Relaxed point defects in Y3AlO6 (R-3)

Each is one defect in a periodic cell, named by the atoms that it adds and removes. Nearby atoms may have rearranged, and its site needn't be the most stable one. Unless it was free, the lattice is the bulk crystal's, which may come from another functional.

Y in place of one O atom (Al8O47Y25, charge -3, atomic moments summing to 1.5 μB), relaxed in r2SCAN:
80
Lattice="0 0 -10.5754 -9.2454 5.3378 -3.5251 9.2454 5.3378 -3.5251" pbc="T T T"
O 0.591 9.18 -16.619
Y -1.398 8.811 -15.503
O 2.891 8.258 -14.843
O -3.918 6.44 -14.75
O -5.294 4.222 -13.328
O -1.377 8.97 -13.343
O 0.617 3.915 -13.002
O -1.562 5.553 -12.961
O 7.732 5.559 -12.987
O 0.98 6.562 -12.975
Y 5.475 5.843 -12.78
Y 2.435 8.309 -12.709
Y -3.823 5.797 -12.634
Al -4.673 2.701 -12.272
Al 4.667 2.697 -12.279
Y -1.369 3.574 -11.968
Y -0.872 7.427 -11.968
Y 2.277 5.001 -11.944
Y -7.192 5.123 -11.802
O 3.711 6.766 -11.772
O -5.626 6.773 -11.71
O -3.144 7.671 -11.56
O 5.665 4.064 -11.368
O 0.694 9.079 -11.375
O 3.112 2.994 -11.22
O -3.64 3.99 -11.222
Al -4.705 7.929 -10.482
Y 7.68 5.988 -10.412
O -1.089 4.379 -9.944
O 1.731 5.285 -9.859
O 1.137 1.158 -9.818
O -0.64 7.003 -9.801
O -7.116 5.094 -9.599
O 5.219 6.533 -9.551
O 3.122 8.214 -9.42
O -4.026 6.536 -9.341
Y 2.313 3.028 -9.168
Y 0.893 8.508 -9.244
Y 5.865 4.259 -9.11
Y -3.162 4.484 -9.134
Y -0.655 2.319 -9.049
Al 0.014 5.46 -8.824
Al -8.717 5.413 -8.696
Y 3.218 6.211 -8.438
Y -2.329 7.695 -8.435
O -2.97 2.406 -8.27
O -0.976 9.454 -8.285
Y -5.904 6.26 -8.211
O -5.121 4.083 -8.106
O 3.931 4.103 -8.054
O 0.63 3.939 -7.92
O 7.031 5.595 -7.802
O 1.067 6.733 -7.802
O -1.656 5.651 -7.745
Al 0.019 10.581 -7.162
Al -4.57 2.649 -7.064
O 3.592 6.693 -6.314
O -2.972 7.779 -6.309
O -5.596 6.686 -6.099
O -3.679 3.928 -5.893
O 3.035 2.807 -5.847
Y 0.651 3.063 -5.846
O 5.511 3.858 -5.811
Y 6.848 5.685 -5.671
Y 1.453 7.167 -5.685
Y -2.278 5.671 -5.643
Y 3.661 4.768 -4.933
Y -5.476 4.796 -4.843
O -7.705 5.05 -4.837
O 1.493 5.102 -4.768
Y -2.517 2.444 -4.74
O -0.555 6.762 -4.715
O -1.003 4.119 -4.621
O 5.154 6.429 -4.269
O 1.232 1.331 -4.039
Al 0.029 5.312 -3.576
O 3.952 4.217 -2.817
O -2.963 2.51 -2.613
Y 1.475 1.873 -1.882
O -0.652 1.415 -1.172

Y in place of one O atom (Al8O47Y25, charge +2, atomic moments summing to 0.9 μB), loosely relaxed in r2SCAN:
80
Lattice="0 0 -10.5754 -9.2454 5.3378 -3.5251 9.2454 5.3378 -3.5251" pbc="T T T"
O 0.593 9.211 -16.458
Al 4.592 8.011 -15.825
Y -1.447 8.735 -15.525
O 2.961 8.212 -14.816
O -1.003 9.397 -13.354
O -5.279 4.221 -13.349
O -1.552 5.591 -13.005
O 0.978 6.565 -12.965
O 0.589 3.899 -12.942
O 7.75 5.545 -12.78
Y 5.41 5.812 -12.829
Y -3.786 5.839 -12.727
Y 2.374 8.313 -12.699
Y -1.445 3.616 -12.018
Y 2.293 5.003 -11.958
Y -6.957 4.994 -11.901
Y -0.823 7.438 -11.942
O -5.572 6.757 -11.7
O 3.718 6.761 -11.737
O -3.064 7.665 -11.62
O -0.64 1.522 -11.533
O 2.987 2.917 -11.312
O -3.614 4.011 -11.286
O 0.652 9.083 -11.268
O 5.766 4.131 -11.208
Y 7.298 6.06 -10.542
Al -4.669 7.913 -10.497
O -1.044 4.28 -9.985
O -7.523 5.079 -9.753
O 1.72 5.143 -9.849
O -0.616 6.982 -9.808
O 1.081 1.203 -9.493
O 5.295 6.581 -9.434
O 3.095 8.22 -9.429
O -4.068 6.559 -9.331
Y 2.411 3.009 -9.192
Y -3.203 4.514 -9.181
Y 0.869 8.53 -9.148
Y -0.708 2.371 -9.005
Y 5.958 4.306 -8.934
Al 0.026 5.423 -8.833
Al -9.107 5.266 -8.65
Y -6.066 6.179 -8.367
Y 3.197 6.213 -8.446
Y -2.338 7.685 -8.441
O -2.983 2.417 -8.238
O -5.174 4.094 -8.181
O 3.973 4.1 -8.09
O -0.985 9.483 -8.141
O 0.633 3.783 -7.902
O 7.517 5.634 -7.854
O -1.66 5.602 -7.796
O 1.063 6.68 -7.791
Al -4.612 2.681 -7.051
Al 0.043 10.625 -7.018
O -5.698 6.656 -6.266
O 3.601 6.675 -6.321
O -2.987 7.787 -6.303
O 5.599 3.905 -5.951
O 3.043 2.828 -5.874
O -3.67 3.909 -5.887
Y 0.791 3.157 -5.757
Y -2.281 5.657 -5.693
Y 1.462 7.138 -5.663
Y 6.964 5.68 -5.638
Al -4.661 7.958 -5.316
Y 3.735 4.775 -4.97
Y -5.496 4.818 -4.888
Y -2.434 2.487 -4.697
O -7.733 5.126 -4.702
O 1.535 5.087 -4.719
O -0.565 6.75 -4.706
O -0.964 4.106 -4.649
O 5.252 6.398 -4.309
O -3.986 6.458 -4.269
O 0.999 1.332 -4.218
Al 0.028 5.331 -3.553
O 3.994 4.192 -2.804
O -2.962 2.464 -2.673
Y 1.417 1.834 -2.09

Y in place of one O atom (Al8O47Y25, charge +4, atomic moments summing to 0.6 μB), loosely relaxed in r2SCAN:
80
Lattice="0 0 -10.5754 -9.2454 5.3378 -3.5251 9.2454 5.3378 -3.5251" pbc="T T T"
Al 0.063 10.607 -17.57
O 0.585 9.193 -16.451
Al 4.586 8.02 -15.828
Y -1.429 8.726 -15.473
O 2.974 8.191 -14.818
O -0.969 9.474 -13.298
O -1.569 5.593 -13.05
O 0.576 3.888 -12.976
O 0.983 6.544 -12.969
Y 5.395 5.803 -12.856
Y -3.806 5.847 -12.758
O 7.77 5.567 -12.684
Y 2.391 8.279 -12.707
Al 0.165 10.502 -12.124
Y -1.463 3.652 -12.041
Y 2.285 4.981 -11.959
Y -6.948 4.965 -11.9
Y -0.805 7.382 -11.915
O -5.578 6.738 -11.681
O 3.75 6.745 -11.724
O -3.057 7.645 -11.637
O -0.652 1.565 -11.462
O 2.963 2.882 -11.357
O -3.621 4.031 -11.29
O 0.677 9.024 -11.236
O 5.911 4.352 -11.043
Y 7.243 6.078 -10.537
Al -4.682 7.889 -10.497
O -1.039 4.294 -10.012
O -7.573 5.051 -9.764
O 1.705 5.106 -9.848
O -0.632 6.983 -9.786
O 1.076 1.182 -9.464
O 5.338 6.591 -9.401
O 3.092 8.202 -9.422
O -4.066 6.581 -9.315
Y 2.426 2.979 -9.218
Y -3.206 4.538 -9.185
Y -0.708 2.387 -9.113
Y 0.863 8.512 -9.113
Al 0.014 5.421 -8.83
Y 5.985 4.316 -8.737
Y 3.183 6.194 -8.456
Y -6.082 6.155 -8.42
Y -2.344 7.705 -8.423
O -2.896 2.406 -8.202
O -5.16 4.074 -8.204
O 3.967 4.082 -8.106
O -1.001 9.509 -8.109
O 0.591 3.72 -7.917
O 7.604 5.747 -7.894
O -1.67 5.613 -7.797
O 1.065 6.647 -7.788
Al -4.628 2.693 -7.03
O -5.755 6.625 -6.33
O 3.614 6.662 -6.332
O -3.003 7.839 -6.265
O 5.643 3.945 -6.045
O 3.053 2.843 -5.873
O -3.694 3.931 -5.889
Y 0.825 3.207 -5.766
Y -2.29 5.673 -5.7
Y 1.472 7.13 -5.667
Y 6.992 5.712 -5.617
Al -4.74 7.877 -5.41
Y 3.76 4.788 -4.99
Y -5.53 4.818 -4.894
Y -2.485 2.552 -4.661
O -0.961 4.093 -4.699
O -7.762 5.136 -4.71
O 1.549 5.068 -4.738
O -0.555 6.741 -4.71
O 0.947 1.335 -4.313
O 5.277 6.39 -4.317
O -4.031 6.476 -4.304
Al 0.031 5.327 -3.569
O -5.285 4.213 -2.788
O 4.017 4.174 -2.794
O -2.98 2.477 -2.663
Y 1.378 1.821 -2.141

Y in place of one O atom (Al8O47Y25, charge -2, atomic moments summing to 1 μB), loosely relaxed in r2SCAN:
80
Lattice="0 0 -10.5754 -9.2454 5.3378 -3.5251 9.2454 5.3378 -3.5251" pbc="T T T"
O 0.599 9.237 -16.569
Al -4.587 8.026 -15.817
Al 4.554 8.041 -15.81
Y -1.419 8.79 -15.543
O -3.924 6.448 -14.768
O 2.89 8.274 -14.846
O -1.327 8.984 -13.385
O -5.31 4.247 -13.324
O -1.56 5.561 -12.962
O 7.736 5.592 -12.952
O 0.982 6.568 -12.976
O 0.618 3.908 -12.889
Y 5.478 5.855 -12.79
Y -3.817 5.815 -12.656
Y 2.431 8.314 -12.71
Y -1.438 3.558 -12.018
Y 2.32 5.025 -11.96
Y -0.864 7.44 -11.974
Y -7.173 5.153 -11.824
O 3.717 6.778 -11.784
O -5.605 6.784 -11.712
O -3.126 7.671 -11.56
O 5.662 4.057 -11.378
O 0.681 9.095 -11.358
O 3.057 2.99 -11.231
O -3.62 3.999 -11.245
Al -4.683 7.932 -10.469
Y 7.626 5.948 -10.395
O -0.988 4.243 -9.965
O 1.744 5.206 -9.863
O 1.079 1.307 -9.841
O -0.624 6.97 -9.811
O -7.171 5.082 -9.625
O 5.201 6.524 -9.556
O -4.013 6.526 -9.351
O 3.106 8.223 -9.44
Y -3.151 4.483 -9.163
Y 0.88 8.528 -9.228
Y 2.343 3.044 -9.123
Y 5.861 4.235 -9.118
Y -0.708 2.32 -8.84
Al 0.035 5.438 -8.832
Al -8.75 5.412 -8.691
Y 3.223 6.225 -8.434
Y -2.316 7.681 -8.44
O -2.99 2.421 -8.248
Y -5.901 6.239 -8.242
O -0.984 9.466 -8.244
O -5.106 4.092 -8.134
O 3.945 4.113 -8.036
O 0.666 3.944 -7.885
O -1.65 5.602 -7.783
O 7.003 5.581 -7.803
O 1.07 6.74 -7.81
Al -4.569 2.656 -7.069
Al 0.002 10.648 -7.146
O 3.576 6.695 -6.312
O -2.966 7.747 -6.322
O -5.601 6.68 -6.127
O -3.684 3.917 -5.878
O 3.047 2.804 -5.849
Y 0.678 3.058 -5.809
O 5.523 3.844 -5.799
Y -2.262 5.641 -5.658
Y 6.841 5.674 -5.677
Y 1.449 7.173 -5.678
Y 3.667 4.766 -4.935
Y -2.505 2.421 -4.759
Y -5.476 4.799 -4.847
O -7.711 5.072 -4.795
O 1.5 5.095 -4.723
O -0.554 6.746 -4.736
O -0.986 4.09 -4.563
O 5.155 6.435 -4.275
O 1.237 1.341 -4.07
Al 0.031 5.313 -3.548
O 3.964 4.209 -2.82
O -3.01 2.502 -2.651
Y 1.487 1.857 -1.952
O -0.651 1.45 -1.22

Y in place of one O atom (Al8O47Y25, charge -4, atomic moments summing to 0.8 μB), loosely relaxed in r2SCAN:
80
Lattice="0 0 -10.5754 -9.2454 5.3378 -3.5251 9.2454 5.3378 -3.5251" pbc="T T T"
O 0.59 9.172 -16.627
Y -1.396 8.814 -15.505
O 2.893 8.26 -14.842
O -3.904 6.435 -14.737
O -5.284 4.213 -13.331
O -1.393 8.96 -13.345
O 0.618 3.91 -13.085
O -1.553 5.546 -12.966
O 7.734 5.553 -12.992
O 0.977 6.558 -12.987
Y 5.462 5.85 -12.772
Y 2.436 8.304 -12.711
Y -3.811 5.777 -12.62
Al -4.661 2.703 -12.265
Al 4.675 2.704 -12.274
Y -0.874 7.421 -11.977
Y -1.295 3.573 -11.922
Y 2.226 4.963 -11.927
Y -7.201 5.131 -11.797
O 3.698 6.759 -11.754
O -5.621 6.769 -11.714
O -3.146 7.673 -11.561
O 5.68 4.081 -11.37
O 0.695 9.068 -11.389
O 3.167 3.001 -11.197
O -3.665 3.978 -11.205
Y 7.712 6.002 -10.457
Al -4.713 7.922 -10.488
O 1.176 1.113 -9.865
O -1.13 4.463 -9.934
O 1.711 5.356 -9.849
O -0.655 7.029 -9.804
O -7.1 5.1 -9.589
O 5.225 6.533 -9.535
O 3.133 8.207 -9.4
O -4.039 6.531 -9.341
Y 0.901 8.494 -9.257
Y 2.3 3.031 -9.181
Y -0.605 2.33 -9.141
Y 5.871 4.273 -9.109
Y -3.169 4.464 -9.127
Al 0.001 5.479 -8.825
Al -8.709 5.418 -8.693
Y 3.211 6.203 -8.437
Y -2.34 7.692 -8.441
O -2.987 2.401 -8.264
O -0.978 9.432 -8.287
Y -5.913 6.269 -8.186
O -5.138 4.085 -8.077
O 3.932 4.101 -8.058
O 0.617 3.963 -7.932
O 7.049 5.59 -7.79
O 1.055 6.747 -7.79
O -1.667 5.67 -7.729
Al 0.023 10.551 -7.177
Al -4.576 2.643 -7.054
O 3.594 6.694 -6.311
O -2.977 7.789 -6.305
O -5.589 6.69 -6.078
Y 0.648 3.069 -5.871
O -3.678 3.922 -5.881
O 3.029 2.806 -5.847
O 5.502 3.859 -5.811
Y 6.846 5.691 -5.657
Y 1.457 7.175 -5.683
Y -2.289 5.676 -5.641
Y 3.655 4.768 -4.928
O -7.701 5.021 -4.861
Y -5.477 4.796 -4.839
O 1.489 5.109 -4.802
Y -2.506 2.439 -4.731
O -1.009 4.127 -4.661
O -0.559 6.765 -4.72
O 5.143 6.426 -4.264
O 1.227 1.319 -4.019
Al 0.024 5.307 -3.599
O 3.949 4.218 -2.816
O -2.945 2.512 -2.601
Y 1.467 1.883 -1.796
O -0.658 1.365 -1.175

Al in place of one O atom (Al9O47Y24, charge +1), loosely relaxed in r2SCAN:
80
Lattice="0 0 -10.5754 -9.2454 5.3378 -3.5251 9.2454 5.3378 -3.5251" pbc="T T T"
O 0.589 9.233 -16.511
Al 4.597 8.011 -15.763
Y -1.426 9.032 -15.391
O 5.193 6.447 -14.772
O 2.938 8.236 -14.827
Al 0.03 5.374 -14.116
O -5.253 4.232 -13.345
O 3.966 4.209 -13.346
O 7.663 5.492 -13.319
O -0.946 9.209 -13.175
O 0.599 3.922 -12.966
O -1.553 5.586 -12.983
O 1.008 6.547 -12.944
Y 5.492 5.749 -12.68
Y -3.781 5.874 -12.704
Y 2.375 8.307 -12.709
Al 0.053 10.498 -12.146
Y -1.417 3.62 -11.99
Y -6.957 4.993 -11.934
Y 2.313 4.991 -11.94
Y -0.811 7.399 -11.9
O -5.57 6.765 -11.674
O 3.724 6.777 -11.668
O -3.045 7.735 -11.625
O 2.898 2.854 -11.338
O -3.607 4.066 -11.254
O 5.56 3.853 -11.234
O 0.75 9.054 -11.228
Al -4.614 8.008 -10.52
O -1.023 4.15 -9.926
O -7.624 5.079 -9.812
O 1.749 5.115 -9.819
O -0.573 6.895 -9.783
O 1.056 1.178 -9.497
O 5.456 6.644 -9.458
O 3.179 8.196 -9.37
O -4.048 6.595 -9.344
Y 2.431 2.995 -9.199
Y -3.176 4.552 -9.152
Y 0.935 8.458 -9.158
Y 6.097 4.373 -9.14
Y -0.757 2.202 -8.976
Al 0.047 5.357 -8.806
Y -6.086 6.217 -8.46
Y 3.252 6.184 -8.412
Y -2.302 7.704 -8.418
O -0.875 9.434 -8.356
O -2.992 2.462 -8.203
O -5.184 4.123 -8.202
O 4.086 4.118 -8.178
O 0.638 3.691 -7.921
O -1.625 5.595 -7.772
O 7.604 5.677 -7.794
O 1.113 6.606 -7.767
Al 0.061 10.596 -7.151
Al -4.612 2.741 -7.041
Al -2.117 1.3 -6.91
O -5.672 6.678 -6.348
O 3.616 6.682 -6.302
O -2.909 7.842 -6.294
O 3.031 2.898 -5.918
O 5.584 3.929 -5.861
O -3.655 3.971 -5.887
Y 0.756 3.22 -5.774
Y -2.257 5.774 -5.659
Y 1.431 7.162 -5.664
Y 6.957 5.689 -5.523
Al -4.635 7.984 -5.277
Y 3.741 4.812 -4.892
Y -5.482 4.861 -4.901
O -7.692 5.126 -4.76
O 1.507 5.105 -4.742
Y -2.457 2.588 -4.595
O -0.967 4.162 -4.636
O -0.567 6.857 -4.647
O 0.938 1.366 -4.377
O -4.002 6.425 -4.271
O -2.969 2.457 -2.571
Y 1.423 1.841 -2.204
O -0.534 1.558 -1.102

Al in place of one O atom (Al9O47Y24, charge +3), relaxed in r2SCAN:
80
Lattice="0 0 -10.5754 -9.2454 5.3378 -3.5251 9.2454 5.3378 -3.5251" pbc="T T T"
O 0.539 9.35 -16.015
Y -1.645 8.637 -15.599
O 5.326 6.412 -14.775
O 3.048 8.252 -14.834
O -0.946 9.451 -13.518
O 3.936 4.247 -13.308
O 0.573 3.884 -12.965
O -1.508 5.597 -12.983
O 0.973 6.595 -13.009
Y -3.687 5.936 -12.82
Y 2.346 8.349 -12.747
Y 5.449 5.865 -12.626
O 7.797 5.543 -12.507
Y -6.65 4.966 -12.071
Y -1.448 3.581 -12.008
Al 0.002 10.664 -12.047
Y 2.247 5.018 -11.925
Y -0.809 7.486 -11.947
O -5.496 6.811 -11.788
O 3.641 6.812 -11.74
O -3.005 7.834 -11.747
O -0.603 1.501 -11.393
O -3.6 4.061 -11.388
O 2.854 2.873 -11.259
O 5.6 3.928 -11.304
O 0.657 9.153 -11.277
Al 0.005 0.002 -10.378
O -1.055 4.223 -9.962
O -7.701 5.146 -9.996
O 1.681 5.166 -9.782
O -0.597 7.017 -9.818
O 5.205 6.563 -9.478
O -4.087 6.625 -9.439
O 3.048 8.257 -9.435
Y -3.285 4.569 -9.283
Y 6.046 4.502 -9.22
Y 2.334 3.044 -9.107
Y 0.861 8.571 -9.103
O 0.91 1.157 -9
Al -0.002 5.445 -8.828
Y -0.966 2.444 -8.691
Y -2.36 7.689 -8.472
Y 3.197 6.241 -8.403
Y -6.087 6.267 -8.434
O -3.125 2.545 -8.277
O 4.06 4.145 -8.224
O -5.268 4.191 -8.225
O -1.709 5.592 -7.867
O -0.971 9.462 -7.924
O 0.545 3.852 -7.812
O 7.59 5.569 -7.763
O 1.031 6.771 -7.727
Al -0.014 0.048 -7.539
Al -4.653 2.706 -7.079
Al 4.646 2.711 -7.08
O -3.086 7.722 -6.408
O -5.776 6.695 -6.304
O 3.605 6.663 -6.26
O 3.044 2.921 -5.966
O -3.688 3.875 -5.923
O 5.6 3.942 -5.912
Y -2.299 5.586 -5.771
Y 0.837 3.23 -5.72
Y 6.973 5.671 -5.567
Y 1.443 7.162 -5.582
Al 4.678 7.973 -5.29
Y -5.472 4.833 -4.951
Y -2.413 2.334 -4.868
Y 3.774 4.811 -4.878
O -0.993 4.047 -4.699
O 1.526 5.112 -4.707
O -0.626 6.715 -4.746
O -7.705 5.138 -4.413
O 0.971 1.364 -4.261
O -3.976 6.448 -4.348
Al -0.006 5.325 -3.56
O -5.138 4.186 -2.886
O -2.91 2.379 -2.751
Y 1.386 1.829 -2.06
Al 4.531 2.657 -1.779

Al in place of one O atom (Al9O47Y24, charge +5), loosely relaxed in r2SCAN:
80
Lattice="0 0 -10.5754 -9.2454 5.3378 -3.5251 9.2454 5.3378 -3.5251" pbc="T T T"
O 0.621 9.317 -16.534
Y -1.369 8.877 -15.519
O 2.946 8.302 -14.932
Al -0.054 5.57 -14.177
O -0.966 9.326 -13.415
O 3.954 4.157 -13.304
O -1.466 5.624 -12.955
O 7.784 5.592 -12.96
O 0.976 6.588 -12.973
Y -3.735 5.926 -12.803
Y 5.513 5.882 -12.765
Y 2.358 8.441 -12.793
Al 0.006 10.657 -12.395
Y -1.601 3.492 -12.305
O 0.788 3.604 -12.224
Y -6.898 5.029 -12.084
Y 2.378 5.159 -12.107
Y -0.801 7.528 -11.912
O 3.682 6.841 -11.794
O -5.466 6.755 -11.705
O -2.985 7.8 -11.715
O 5.682 3.946 -11.417
O -3.553 4.008 -11.44
O 0.703 9.153 -11.341
Al -4.41 7.995 -10.556
Al 0.631 3.362 -10.486
O -0.952 3.883 -9.97
O 1.766 4.638 -9.903
O -7.537 5.187 -9.941
O -0.518 6.817 -9.832
O 1.05 1.817 -9.657
O 5.243 6.533 -9.554
O 3.122 8.227 -9.466
O -4.011 6.564 -9.43
Y -3.196 4.466 -9.315
Y 6.118 4.463 -9.291
Y 0.918 8.514 -9.236
Al -0.045 5.411 -8.642
Y -6.026 6.224 -8.516
Y 3.324 6.241 -8.46
Y -2.264 7.638 -8.495
Y -0.93 2.107 -8.321
O -3.071 2.478 -8.274
Y 2.414 3.076 -8.315
O -5.182 4.175 -8.253
O -0.944 9.415 -8.292
O 4.225 4.192 -8.12
O -1.707 5.517 -7.864
O 1.14 6.608 -7.86
O 7.571 5.525 -7.836
O 0.455 3.881 -7.609
Al -0.094 10.61 -7.18
Al -4.604 2.705 -7.121
O -2.826 7.735 -6.407
O -0.645 1.57 -6.28
O 3.572 6.643 -6.331
O -5.706 6.799 -6.247
O 2.967 2.929 -6.062
O -3.626 3.892 -5.951
O 5.568 3.836 -5.802
Y -2.259 5.624 -5.732
Y 6.902 5.614 -5.74
Y 1.48 7.179 -5.727
Y 0.754 3.219 -5.506
Al -4.373 7.972 -5.512
Al 4.594 7.998 -5.342
Y -2.39 2.278 -4.963
Y -5.43 4.81 -4.957
Y 3.763 4.807 -4.915
O -0.554 6.794 -4.823
O -7.691 5.109 -4.645
O 1.535 5.107 -4.503
O -0.973 4.064 -4.38
O -3.946 6.482 -4.366
O 1.036 1.312 -4.347
O 5.219 6.421 -4.284
O -3.07 2.351 -2.888
O -5.228 4.268 -2.857
Y 1.343 1.567 -2.301
O -0.655 1.418 -1.213

Al in place of one O atom (Al9O47Y24, charge -1), loosely relaxed in r2SCAN:
80
Lattice="0 0 -10.5754 -9.2454 5.3378 -3.5251 9.2454 5.3378 -3.5251" pbc="T T T"
Al -4.587 8.025 -15.831
Y -1.424 8.949 -15.614
O 2.862 8.28 -14.872
O 5.104 6.527 -14.742
O -5.317 4.278 -13.365
O 7.583 5.545 -13.435
O -1.024 9.213 -13.386
O 3.96 4.27 -13.321
O -1.557 5.603 -13.005
O 0.984 6.624 -12.973
O 0.612 3.975 -12.899
Y -3.821 5.899 -12.71
Y 2.412 8.418 -12.706
Y 5.485 5.873 -12.624
Al -4.706 2.723 -12.31
Y -1.462 3.578 -12.075
Y -0.848 7.482 -11.974
Y -7.089 5.1 -11.918
Y 2.29 5.082 -11.912
O -5.602 6.833 -11.756
O 3.667 6.821 -11.674
O -3.064 7.816 -11.68
O -3.621 4.049 -11.342
O 5.672 3.958 -11.336
O 3.046 3.017 -11.222
O 0.673 9.146 -11.219
O -1.056 4.087 -9.966
O -0.615 6.878 -9.852
O 1.036 1.312 -9.843
O -7.078 5.117 -9.762
O 1.664 5.122 -9.792
O -4.044 6.593 -9.438
O 5.176 6.566 -9.392
O 3.103 8.2 -9.363
Y 2.327 3.032 -9.153
Y -3.206 4.499 -9.229
Y 6.076 4.49 -9.241
Y 0.896 8.42 -9.134
Y -0.883 2.106 -8.821
Al -0.038 5.321 -8.829
Y -2.328 7.679 -8.489
Y 3.208 6.181 -8.387
O -0.927 9.413 -8.379
O -3.105 2.521 -8.288
Y -5.963 6.262 -8.331
O 4.06 4.138 -8.184
O -5.157 4.167 -8.048
O 0.509 3.678 -7.828
O -1.697 5.567 -7.819
O 1.014 6.59 -7.755
O 7.522 5.528 -7.525
Al 0.035 10.638 -7.262
Al -4.594 2.695 -7.017
Al 4.609 2.708 -7.037
Al -0.573 0.344 -6.795
O -2.94 7.781 -6.36
O 3.552 6.678 -6.284
O -5.62 6.734 -6.189
O 0.593 9.223 -6.111
O 3.038 2.911 -5.905
O -3.631 3.879 -5.839
O 5.514 3.918 -5.806
Y 0.823 3.12 -5.703
Y -2.27 5.676 -5.668
Y 1.412 7.173 -5.662
Y 6.836 5.712 -5.406
Y -5.469 4.811 -4.912
Y 3.702 4.833 -4.852
O -7.703 5.093 -4.87
Y -2.419 2.3 -4.828
O 1.485 5.086 -4.721
O -0.589 6.801 -4.709
O -0.972 4.042 -4.648
Al 0.029 0.122 -4.457
O -3.941 6.437 -4.259
O 1.135 1.445 -4.024
Al 0.017 5.359 -3.538
O -3.046 2.436 -2.736
Y 1.523 1.926 -1.898
O -0.595 1.514 -1.312

Al in place of one O atom (Al9O47Y24, charge -3), loosely relaxed in r2SCAN:
80
Lattice="0 0 -10.5754 -9.2454 5.3378 -3.5251 9.2454 5.3378 -3.5251" pbc="T T T"
O 0.581 9.25 -16.655
Y -1.41 8.968 -15.509
O 2.855 8.267 -14.888
O -3.951 6.446 -14.817
O 5.089 6.541 -14.745
O -5.315 4.281 -13.36
O 3.962 4.265 -13.353
O 7.574 5.564 -13.441
O -1.389 8.64 -13.422
O -1.571 5.547 -13.033
O 0.995 6.589 -12.99
O 0.616 3.958 -12.902
Y -3.827 5.91 -12.704
Y 2.411 8.415 -12.714
Y 5.507 5.882 -12.622
Al -4.707 2.726 -12.319
Al 4.66 2.705 -12.302
Y -1.47 3.563 -12.086
Y 2.318 5.075 -11.951
Y -7.128 5.139 -11.889
Y -0.848 7.34 -11.918
O -5.61 6.847 -11.772
O 3.673 6.835 -11.694
O -3.092 7.74 -11.546
O 5.606 4.016 -11.346
O -3.626 4.056 -11.337
O 0.664 9.071 -11.262
O 3.032 3.016 -11.24
O -1.059 4.195 -9.995
O 1.025 1.34 -9.857
O 1.71 5.19 -9.853
O -6.891 5.097 -9.79
O -0.626 6.911 -9.753
O -4.063 6.603 -9.358
O 5.198 6.556 -9.426
O 3.118 8.205 -9.356
Y 2.336 3.057 -9.163
Y 6.151 4.422 -9.216
Y -3.226 4.533 -9.22
Y 0.904 8.448 -9.149
Y -0.883 2.201 -8.853
Al -0.015 5.375 -8.827
Y 3.24 6.181 -8.411
Y -2.335 7.699 -8.441
O -0.915 9.423 -8.364
O -3.119 2.544 -8.323
Y -5.991 6.278 -8.3
O 4.075 4.133 -8.169
O -5.155 4.176 -8.001
O 0.596 3.859 -7.907
O -1.711 5.575 -7.789
O 1.059 6.645 -7.775
O 7.493 5.465 -7.468
Al 0.021 10.644 -7.238
Al -4.581 2.699 -7.015
Al 4.601 2.695 -7.004
Al -0.532 0.663 -6.778
O 3.569 6.685 -6.304
O -2.948 7.79 -6.322
O -5.616 6.734 -6.165
O 3.034 2.909 -5.905
Y 0.784 3.139 -5.819
O -3.619 3.87 -5.815
O 5.505 3.92 -5.761
Y 1.418 7.191 -5.68
Y -2.267 5.678 -5.643
Y 6.832 5.715 -5.391
Y -2.359 2.263 -4.883
Y -5.457 4.81 -4.904
Y 3.69 4.843 -4.868
O -7.691 5.088 -4.839
O -0.552 6.754 -4.779
O 1.509 5.108 -4.728
Al -0.023 0.052 -4.556
O -0.949 4.047 -4.643
O 1.121 1.352 -4.01
Al 0.032 5.337 -3.575
O -3.035 2.436 -2.741
Y 1.505 1.908 -1.918
O -0.596 1.513 -1.316

Al in place of one O atom (Al9O47Y24, charge +2, atomic moments summing to 0.7 μB), loosely relaxed in r2SCAN:
80
Lattice="0 0 -10.5754 -9.2454 5.3378 -3.5251 9.2454 5.3378 -3.5251" pbc="T T T"
O 0.539 9.355 -16.002
Y -1.644 8.651 -15.637
O 3.056 8.241 -14.865
O 5.315 6.399 -14.797
Al -0.018 5.342 -14.086
O -0.95 9.386 -13.54
O 3.941 4.239 -13.329
O 0.974 6.611 -13
O 0.593 3.891 -12.921
O -1.489 5.61 -12.896
Y -3.666 5.925 -12.817
Y 2.35 8.361 -12.772
Y 5.458 5.876 -12.659
O 7.789 5.573 -12.515
Y -6.641 4.967 -12.124
Y -1.426 3.553 -11.958
Y -0.809 7.52 -11.951
Y 2.263 5.019 -11.931
O -5.492 6.809 -11.813
O 3.633 6.809 -11.755
O -3.012 7.842 -11.755
O -3.594 4.055 -11.383
O 2.874 2.873 -11.268
O 5.602 3.934 -11.335
O 0.647 9.197 -11.283
Al -9.209 5.342 -11.059
Al -0.015 0.059 -10.376
O -7.602 5.1 -10.042
O -1.037 4.145 -9.897
O 1.679 5.178 -9.804
O -0.599 7.017 -9.822
O -4.086 6.61 -9.457
O 5.19 6.563 -9.487
O 3.033 8.256 -9.442
Y -3.275 4.549 -9.285
Y 6.039 4.501 -9.248
Y 2.306 3.04 -9.109
Y 0.852 8.587 -9.101
O 0.904 1.172 -9.033
Al 0.009 5.433 -8.835
Y -6.102 6.262 -8.469
Y -2.367 7.678 -8.478
Y -0.999 2.488 -8.353
Y 3.187 6.235 -8.412
O -3.19 2.537 -8.288
O 4.058 4.143 -8.24
O -5.277 4.191 -8.226
O -1.697 5.585 -7.873
O -0.984 9.449 -7.898
O 0.643 3.916 -7.779
O 7.557 5.569 -7.786
O 1.03 6.791 -7.732
Al -4.676 2.705 -7.089
Al 4.637 2.707 -7.094
O -3.089 7.695 -6.418
O 3.601 6.648 -6.275
O -5.769 6.686 -6.321
O 3.035 2.914 -5.976
O -3.712 3.883 -5.928
O 5.593 3.924 -5.918
Y -2.274 5.561 -5.77
Y 0.772 3.255 -5.666
Y 6.969 5.668 -5.594
Y 1.438 7.158 -5.581
Al 4.689 7.963 -5.304
Al -0.033 0.032 -5.018
Y -5.47 4.839 -4.962
Y -2.421 2.364 -4.888
Y 3.76 4.794 -4.896
O 1.52 5.131 -4.675
O -0.633 6.727 -4.738
O -1.016 4.098 -4.54
O -7.694 5.129 -4.395
O 0.967 1.374 -4.262
O -3.966 6.441 -4.347
O -5.108 4.173 -2.905
O -2.902 2.377 -2.733
Y 1.396 1.829 -2.069
Al 4.536 2.649 -1.791
O -0.585 1.447 -0.956
